Relaxed structures: P63/mmc Ti(0001) on P3121 AlPO4(0001)

6 cells of Ti(0001) on 2 of AlPO4(0001), with [1-100] along [2-1-10]; the film is strained by −3.6% and −3.6% in the plane and +2.3% along its normal. The learned potential PET-MAD placed the film on the substrate, for up to three pairs of terminations. DFT then relaxed up to 6 Å on each side of the interface, with the rest of the substrate held and the rest of the film rigid, and the same atoms of each slab alone.

The interface (Al12O48P12Ti30), relaxed in r2SCAN+rVV10:
102
Lattice="-2.446 4.2365 0 -7.3379 -4.2365 0 0 0 46.08" pbc="T T F"
O -7.253 0.199 7.043
O -1.966 0.262 7.301
O -8.403 -1.627 8.425
O -3.708 -1.406 8.395
P -7.622 -0.267 8.366
Al -0.705 0.899 8.385
P -2.92 -0.179 8.456
O -6.313 -3.398 8.994
O -3.616 1.078 9.001
O -6.567 -0.412 9.489
O -1.594 -0.312 9.533
Al -6.031 -1.939 10.176
Al -3.649 2.307 10.22
O -4.549 -1.753 11.009
O -2.12 2.515 11.017
O -7.143 -2.449 11.449
O -4.676 1.803 11.522
P -6.07 1.966 12.101
P -1.183 1.973 12.089
O -6.548 0.618 12.624
O -1.656 0.618 12.624
O -8.492 -1.275 13.257
O -3.6 -1.275 13.257
Al -7.527 0 13.926
Al -2.635 0 13.926
O -6.046 -2.962 14.595
O -3.6 1.275 14.595
O -6.548 -0.618 15.229
O -1.656 -0.618 15.229
P -6.019 -1.952 15.74
P -3.573 2.284 15.74
O -4.599 -1.743 16.251
O -2.153 2.494 16.251
O -6.88 -2.48 16.885
O -4.434 1.756 16.885
Al -6.021 1.955 17.554
Al -1.129 1.955 17.554
O -6.642 0.482 18.223
O -1.75 0.481 18.223
O -8.421 -1.125 18.856
O -3.529 -1.125 18.856
P -7.529 0 19.368
P -2.638 0 19.368
O -5.975 -3.111 19.879
O -3.529 1.125 19.879
O -6.642 -0.482 20.512
O -1.75 -0.481 20.512
Al -6.021 -1.955 21.182
Al -3.575 2.282 21.182
O -4.434 -1.756 21.851
O -1.988 2.48 21.851
O -7.045 -2.494 22.484
O -4.599 1.743 22.484
P -8.453 -2.228 23.002
P -6.005 2.039 23.035
O -1.596 0.686 23.569
O -6.63 0.809 23.704
O -8.506 -1.135 24.043
O -3.447 -1.115 24.108
Al -2.124 -0.281 24.89
Al -7.819 0.215 24.854
O -6.636 -2.976 25.55
O -3.32 3.004 25.687
O -7.087 -0.571 26.234
O -2.62 0.679 26.237
P -6.388 -1.871 26.601
O -4.883 -1.681 26.645
O -4.95 1.467 26.713
P -3.482 1.846 26.672
Al -6.179 2.026 27.92
O -6.933 -2.264 28.023
O -2.982 2.215 28.12
Ti -1.254 2.02 29.458
Ti -6.071 -3.449 29.649
Ti -1.396 -0.804 29.656
Ti -6.233 -0.664 29.716
Ti -3.867 0.703 29.76
Ti -3.768 -2.071 30.314
Ti -2.083 3.47 31.823
Ti -7.013 -2.143 31.897
Ti -2.119 0.673 31.91
Ti -4.669 -0.53 32.165
Ti -7.109 0.646 32.183
Ti -4.45 2.18 32.197
Ti -6.201 -3.507 34.463
Ti -3.755 -2.095 34.463
Ti -6.201 -0.683 34.463
Ti -1.309 -0.683 34.463
Ti -3.755 0.729 34.463
Ti -1.309 2.142 34.463
Ti -7.022 -2.093 36.861
Ti -4.576 -0.681 36.861
Ti -7.022 0.731 36.861
Ti -2.13 0.731 36.861
Ti -4.576 2.143 36.861
Ti -2.13 3.555 36.861
Ti -6.207 -3.505 39.086
Ti -3.761 -2.093 39.086
Ti -6.207 -0.681 39.086
Ti -1.315 -0.681 39.086
Ti -3.761 0.731 39.086
Ti -1.315 2.144 39.086

The strained slab of P63/mmc Ti(0001) alone (Ti30), relaxed in r2SCAN+rVV10:
30
Lattice="-2.446 4.2365 0 -7.3379 -4.2365 0 0 0 22.4" pbc="T T F"
Ti -6.23 -3.511 6.56
Ti -3.784 -2.099 6.56
Ti -6.23 -0.687 6.56
Ti -1.338 -0.687 6.56
Ti -3.784 0.726 6.56
Ti -1.338 2.138 6.56
Ti -7.048 -2.093 8.769
Ti -4.602 -0.681 8.769
Ti -7.048 0.732 8.769
Ti -2.156 0.732 8.769
Ti -4.602 2.144 8.769
Ti -2.156 3.556 8.769
Ti -6.238 -3.495 11.197
Ti -3.792 -2.083 11.197
Ti -6.238 -0.67 11.197
Ti -1.346 -0.67 11.197
Ti -3.792 0.742 11.197
Ti -1.346 2.154 11.197
Ti -7.059 -2.081 13.595
Ti -4.613 -0.669 13.595
Ti -7.059 0.743 13.595
Ti -2.167 0.743 13.595
Ti -4.613 2.155 13.595
Ti -2.167 3.568 13.595
Ti -6.245 -3.493 15.819
Ti -3.799 -2.081 15.819
Ti -6.245 -0.668 15.819
Ti -1.353 -0.668 15.819
Ti -3.799 0.744 15.819
Ti -1.353 2.156 15.819
